Relaxed structures: P63/mmc Co(0001) on P41212 SiO2(101)

8 cells of Co(0001) on 1 of SiO2(101), with [11-20] along [010]; the film is strained by +0.4% and −1.0% in the plane and +0.3% along its normal. The learned potential PET-MAD placed the film on the substrate, for up to three pairs of terminations. DFT then relaxed up to 6 Å on each side of the interface, with the rest of the substrate held and the rest of the film rigid, and the same atoms of each slab alone.

The interface (Co48O40Si20), relaxed in r2SCAN+rVV10:
108
Lattice="4.9536 0 0 0 8.4577 0 0 0 44.8" pbc="T T F"
O 3.907 5.023 6.883
O 3.921 7.579 8.036
Si 4.208 5.911 8.098
O 0.823 5.942 8.638
O 2.117 0.856 8.849
O 4.556 1.629 8.848
Si 1.109 2.041 8.956
Si 3.637 0.254 9.084
O 1.571 3.469 9.301
O 3.326 5.465 9.46
Si 1.78 5.123 9.592
O 3.789 8.297 10.626
O 1.321 5.317 11.118
Si 3.987 0.318 12.164
O 3.653 1.9 12.166
O 0.569 0.077 12.596
Si 0.964 4.868 12.607
O 4.385 4.381 12.7
O 1.908 3.646 13.073
Si 3.441 3.158 13.166
O 3.046 7.95 13.177
O 1.174 6.131 13.586
Si 1.513 7.708 13.61
O 3.779 2.687 14.671
O 1.302 8.242 15.117
Si 3.989 3.22 16.177
O 3.651 4.797 16.202
O 0.569 2.978 16.611
Si 0.964 7.77 16.622
O 4.385 7.282 16.715
O 1.908 6.547 17.088
O 3.046 2.393 17.192
Si 3.441 6.06 17.181
O 1.174 0.575 17.601
Si 1.513 2.152 17.625
O 3.779 5.588 18.686
O 1.302 2.685 19.132
Si 3.989 6.121 20.192
O 3.651 7.698 20.217
Si 0.964 2.213 20.637
O 0.569 5.88 20.626
O 4.385 1.726 20.73
O 1.908 0.991 21.103
Si 3.441 0.503 21.196
O 3.046 5.295 21.207
O 1.179 3.465 21.601
Si 1.509 5.036 21.651
O 3.836 0.165 22.702
O 1.263 5.406 23.206
Si 4.277 0.173 24.242
O 0.873 8.161 24.296
Si 1.155 4.635 24.645
O 2.206 3.428 24.788
O 3.388 7.441 24.895
O 4.015 1.558 25.02
O 4.641 4.096 24.964
Si 1.848 7.424 25.349
Si 3.57 3.037 25.648
O 1.47 5.871 25.695
O 1.72 8.237 26.741
Co 3.044 3.394 27.93
Co 1.745 1.326 28
Co 1.73 5.504 28.011
Co 4.221 1.372 28.1
Co 0.535 3.418 28.094
Co 4.204 5.537 28.125
Co 0.44 7.678 28.126
Co 3.029 7.67 28.117
Co 0.503 0.638 30.013
Co 2.978 0.634 30.005
Co 1.759 2.745 29.992
Co 4.218 2.756 30.015
Co 2.968 4.838 29.982
Co 0.517 4.857 30.003
Co 1.744 6.942 30.003
Co 4.217 6.956 30.064
Co 1.739 1.337 32.065
Co 4.22 1.334 32.071
Co 0.505 3.448 32.067
Co 2.98 3.452 32.067
Co 1.742 5.566 32.07
Co 4.217 5.556 32.07
Co 0.505 7.681 32.072
Co 2.978 7.683 32.074
Co 0.503 0.636 34.035
Co 2.98 0.636 34.035
Co 1.741 2.75 34.035
Co 4.218 2.75 34.035
Co 0.503 4.865 34.035
Co 2.98 4.865 34.035
Co 1.741 6.979 34.035
Co 4.218 6.979 34.035
Co 1.741 1.341 36.043
Co 4.218 1.341 36.043
Co 0.503 3.455 36.043
Co 2.98 3.455 36.043
Co 1.741 5.569 36.043
Co 4.218 5.569 36.043
Co 0.503 7.684 36.043
Co 2.98 7.684 36.043
Co 0.503 0.636 38.051
Co 2.98 0.636 38.051
Co 1.741 2.75 38.051
Co 4.218 2.75 38.051
Co 0.503 4.865 38.051
Co 2.98 4.865 38.051
Co 1.741 6.979 38.051
Co 4.218 6.979 38.051

The strained slab of P63/mmc Co(0001) alone (Co48), relaxed in r2SCAN+rVV10:
48
Lattice="4.9536 0 0 0 8.4577 0 0 0 23.04" pbc="T T F"
Co 1.632 1.429 6.553
Co 4.109 1.429 6.553
Co 0.394 3.543 6.553
Co 2.87 3.543 6.553
Co 1.632 5.657 6.553
Co 4.109 5.657 6.553
Co 0.394 7.772 6.553
Co 2.87 7.772 6.553
Co 0.394 0.723 8.479
Co 2.871 0.723 8.479
Co 1.632 2.837 8.479
Co 4.109 2.837 8.479
Co 0.394 4.952 8.479
Co 2.871 4.952 8.479
Co 1.632 7.066 8.479
Co 4.109 7.066 8.479
Co 1.632 1.433 10.548
Co 4.109 1.433 10.548
Co 0.394 3.548 10.548
Co 2.87 3.548 10.548
Co 1.632 5.662 10.548
Co 4.109 5.662 10.548
Co 0.394 7.777 10.548
Co 2.87 7.777 10.548
Co 0.394 0.728 12.524
Co 2.87 0.728 12.524
Co 1.632 2.843 12.524
Co 4.109 2.843 12.524
Co 0.394 4.957 12.524
Co 2.87 4.957 12.524
Co 1.632 7.072 12.524
Co 4.109 7.072 12.524
Co 1.632 1.433 14.531
Co 4.109 1.433 14.531
Co 0.394 3.547 14.531
Co 2.87 3.547 14.531
Co 1.632 5.662 14.531
Co 4.109 5.662 14.531
Co 0.394 7.776 14.531
Co 2.87 7.776 14.531
Co 0.394 0.728 16.539
Co 2.87 0.728 16.539
Co 1.632 2.843 16.539
Co 4.109 2.843 16.539
Co 0.394 4.957 16.539
Co 2.87 4.957 16.539
Co 1.632 7.072 16.539
Co 4.109 7.072 16.539
